Relaxed point defects in ZnCdTe2 (R3m)

Each is one defect in a periodic cell, named by the atoms that it adds and removes. Nearby atoms may have rearranged, and its site needn't be the most stable one. Unless it was free, the lattice is the bulk crystal's, which may come from another functional.

One interstitial H atom (Cd12HTe24Zn12, charge +1), relaxed in r2SCAN+rVV10:
49
Lattice="-8.8913 2.5667 -7.3126 -2.2228 -8.9835 -7.3126 -11.1142 1.2834 7.3126" pbc="T T T"
Te -11.142 -6.395 -11.901
Cd -11.152 -3.817 -10.864
Te -4.495 -7.685 -8.057
Te -15.598 -3.83 -8.092
Te -11.14 -3.843 -8.057
Te -6.673 -3.833 -8.09
Te -8.921 -0.002 -8.046
Zn -13.387 -5.103 -7.307
Zn -8.889 -5.106 -7.323
Zn -4.482 -5.126 -7.258
Zn -15.573 -1.277 -7.269
Zn -11.151 -1.285 -7.274
Zn -6.7 -1.29 -7.26
Zn -17.705 -5.198 -7.228
Zn -9.056 2.508 -7.194
Te -8.818 -5.057 -4.678
Te -13.468 -5.037 -4.657
Te -13.344 2.565 -4.66
Te -17.812 -5.12 -4.614
Te -4.47 -5.116 -4.636
Te -20.026 -1.258 -4.61
Te -15.573 -1.267 -4.644
Te -6.682 -1.272 -4.637
Te -11.13 -1.242 -4.646
Cd -11.147 -6.398 -4.366
Cd -6.671 -6.449 -3.576
Cd -4.479 -2.564 -3.55
Cd -17.791 -2.544 -3.574
Cd -8.93 -2.506 -3.565
Cd -6.702 1.277 -3.553
Cd -15.61 -6.445 -3.539
Cd -13.335 -2.485 -3.539
Cd -15.522 1.282 -3.54
Cd -11.148 1.3 -3.53
H -11.227 -6.429 -2.155
Te -8.903 -2.569 -0.771
Te -4.471 -2.565 -0.751
Te -13.379 -2.545 -0.743
Te -15.587 1.273 -0.742
Te -11.136 1.299 -0.73
Te -6.702 1.297 -0.746
Te -11.159 -6.403 -0.468
Zn -13.353 0.016 0.047
Zn -8.917 -0.016 0.014
Zn -4.495 -0.007 0.02
Zn -11.148 -3.697 0.089
Te -8.901 -0.105 2.662
Te -13.373 0.006 2.675
Cd -11.187 -1.258 3.786

One interstitial H atom (Cd24HTe48Zn24, charge -1), loosely relaxed in r2SCAN+rVV10:
97
Lattice="4.4457 -12.8336 -7.3126 8.8913 -10.2668 7.3126 -11.1142 -11.5502 0" pbc="T T T"
Te 4.45 -12.83 -4.951
Te 0.001 -20.525 -4.652
Te -2.223 -16.679 -4.656
Te -2.235 -24.4 -4.64
Te -4.466 -20.534 -4.636
Te 6.692 -16.655 -4.625
Te 2.226 -16.637 -4.628
Te 0.043 -12.856 -4.628
Te 2.254 -8.977 -4.627
Cd -0.005 -25.664 -3.577
Cd -2.229 -21.822 -3.595
Cd 2.231 -21.811 -3.586
Cd -4.449 -17.967 -3.579
Cd 8.896 -17.987 -3.577
Cd 0.013 -17.949 -3.582
Cd 4.452 -17.945 -3.597
Cd -2.195 -14.112 -3.569
Cd 2.385 -14.024 -3.598
Cd 6.541 -14.034 -3.615
Cd 4.449 -10.417 -3.615
Cd 0.019 -10.273 -3.599
Cd 2.199 -6.397 -3.585
Te 2.224 -29.512 -0.77
Te 0.003 -25.665 -0.774
Te 4.448 -25.663 -0.769
Te 8.901 -25.653 -0.77
Te -2.223 -21.811 -0.781
Te 2.224 -21.809 -0.778
Te 6.648 -21.813 -0.766
Te -4.447 -17.957 -0.772
Te 0.01 -17.957 -0.775
Te 4.448 -17.961 -0.78
Te 8.881 -17.954 -0.767
Te -6.664 -14.111 -0.769
Te -2.212 -14.113 -0.761
Te 2.244 -14.107 -0.783
Te 6.666 -14.111 -0.801
Te -4.416 -10.265 -0.776
Te 0.02 -10.263 -0.779
Te 4.452 -10.271 -0.8
Te -2.224 -6.424 -0.764
Te 2.229 -6.422 -0.773
Te 11.017 -21.753 -0.74
Te 0.007 -2.674 -0.735
Zn 4.472 -30.76 0.049
Zn 2.223 -26.951 0.029
Zn 6.687 -26.934 0.025
Zn 0.003 -23.095 0.01
Zn 4.437 -23.098 0.036
Zn -2.218 -19.237 0.013
Zn 2.233 -19.241 0.034
Zn 6.664 -19.245 0.037
Zn -4.444 -15.392 0.034
Zn 0.024 -15.388 0.022
Zn 4.461 -15.39 0.029
Zn 8.881 -15.392 0.024
Zn 6.659 -11.557 0.008
Zn -6.633 -11.541 0.04
Zn -2.195 -11.539 0.023
Zn 2.246 -11.545 0.027
Zn -4.442 -7.701 0.032
Zn 0.007 -7.698 0.033
Zn 4.443 -7.71 0.019
Zn 8.864 -23.09 0.056
Zn 11.095 -19.219 0.06
Zn -2.233 -3.863 0.057
Zn 2.245 -3.872 0.062
Te 0.032 -23.114 2.625
Te -2.225 -19.218 2.628
Te 8.891 -15.347 2.645
Te 6.649 -11.557 2.628
Te 4.48 -7.712 2.643
Te 2.221 -26.947 2.657
Te 4.468 -23.094 2.665
Te 2.179 -19.278 2.654
Te 6.674 -19.245 2.667
Te -4.442 -15.399 2.662
Te 0.021 -15.391 2.656
Te 4.452 -15.411 2.662
Te -2.22 -11.549 2.656
Te 2.227 -11.538 2.662
Te 0.013 -7.694 2.663
Cd 2.241 -24.38 3.732
Cd 4.427 -20.512 3.724
Cd -2.209 -16.671 3.733
Cd 2.232 -16.715 3.726
Cd 6.7 -16.666 3.736
Cd 0.007 -12.824 3.737
Cd 4.447 -12.839 3.733
Cd 2.253 -8.965 3.737
Cd -0.07 -20.572 3.775
Cd 8.896 -12.757 3.776
Cd 6.717 -9.008 3.771
H -2.212 -21.812 4.595
Zn -2.221 -21.813 6.188
Te 2.243 -16.659 6.538
Te 0.104 -20.466 6.57

One interstitial H atom (Cd24HTe48Zn24, atomic moments summing to 0.6 μB), relaxed in r2SCAN+rVV10:
97
Lattice="4.4457 -12.8336 -7.3126 8.8913 -10.2668 7.3126 -11.1142 -11.5502 0" pbc="T T T"
Te -2.209 -24.382 -4.674
Te -4.446 -20.536 -4.666
Te 0.035 -20.519 -4.663
Te 6.676 -16.686 -4.696
Te 4.445 -12.841 -4.689
Te 2.227 -8.975 -4.696
Te 2.274 -16.711 -4.576
Te 0.004 -12.778 -4.569
Te -2.265 -16.707 -4.547
Cd 0.011 -25.662 -3.58
Cd -2.196 -21.802 -3.627
Cd 2.239 -21.822 -3.563
Cd 0.012 -17.964 -3.557
Cd 4.505 -18.006 -3.563
Cd 8.89 -17.965 -3.6
Cd -2.218 -14.105 -3.556
Cd 2.233 -14.115 -3.585
Cd 6.678 -14.118 -3.624
Cd 4.437 -10.273 -3.618
Cd -0.007 -10.191 -3.57
Cd 2.217 -6.416 -3.6
Cd -4.5 -17.994 -3.531
Te 2.225 -29.516 -0.783
Te -0.004 -25.665 -0.775
Te 4.449 -25.664 -0.756
Te -2.185 -21.791 -0.829
Te 2.23 -21.814 -0.758
Te 6.675 -21.826 -0.769
Te 11.105 -21.822 -0.793
Te 4.457 -17.998 -0.779
Te 8.884 -17.97 -0.795
Te -6.667 -14.113 -0.782
Te 2.23 -14.115 -0.782
Te 6.666 -14.113 -0.821
Te -4.446 -10.258 -0.765
Te 4.438 -10.267 -0.815
Te -0.032 -10.238 -0.785
Te -2.22 -6.406 -0.775
Te 2.215 -6.419 -0.793
Te -0.009 -2.567 -0.799
Te -4.459 -17.97 -0.739
Te 0.005 -17.962 -0.75
Te -2.222 -14.109 -0.749
Te 8.892 -25.67 -0.204
Zn -4.413 -23.075 -0.093
Zn 2.19 -11.531 -0.058
Zn 4.441 -30.803 0.021
Zn 2.216 -26.953 0.023
Zn 0.006 -23.096 0.023
Zn 4.447 -23.093 0.04
Zn 6.674 -19.254 0.024
Zn 11.11 -19.252 -0.013
Zn -2.221 -19.246 0.03
Zn 2.226 -19.247 0.039
Zn -4.447 -15.396 0.031
Zn 0.009 -15.392 0.028
Zn 4.457 -15.428 -0.044
Zn 8.879 -15.401 -0.009
Zn -6.668 -11.546 0.014
Zn -2.229 -11.544 0.041
Zn -4.435 -7.694 0.029
Zn 0 -7.693 0.029
Zn 4.432 -7.708 0.008
Zn 2.215 -3.847 -0.013
Zn 6.596 -26.987 0.144
Zn 8.893 -23.023 0.127
Zn -2.152 -3.887 0.12
Te 6.75 -11.506 2.52
Te 6.655 -19.231 2.646
Te 4.445 -15.471 2.567
Te 8.889 -15.404 2.623
Te 2.151 -11.51 2.556
Te 4.437 -7.7 2.638
Te 2.217 -26.946 2.65
Te 0.001 -23.097 2.651
Te 4.456 -23.092 2.665
Te -2.225 -19.255 2.659
Te 2.23 -19.233 2.668
Te -4.444 -15.396 2.657
Te 0.002 -15.399 2.659
Te -2.207 -11.553 2.671
Te 0.012 -7.721 2.651
Cd 4.458 -12.815 3.299
Cd 2.229 -24.376 3.725
Cd 0.01 -20.527 3.723
Cd 4.447 -20.523 3.742
Cd -2.222 -16.685 3.725
Cd 6.673 -16.66 3.732
Cd 8.885 -12.843 3.701
Cd 2.242 -8.993 3.738
Cd 6.652 -8.991 3.707
Cd 2.225 -16.659 3.751
Cd 0.022 -12.843 3.75
H 4.451 -12.795 5.126
Te -0.002 -20.532 6.531
Te 2.225 -16.678 6.557
Zn 8.884 -10.265 7.308
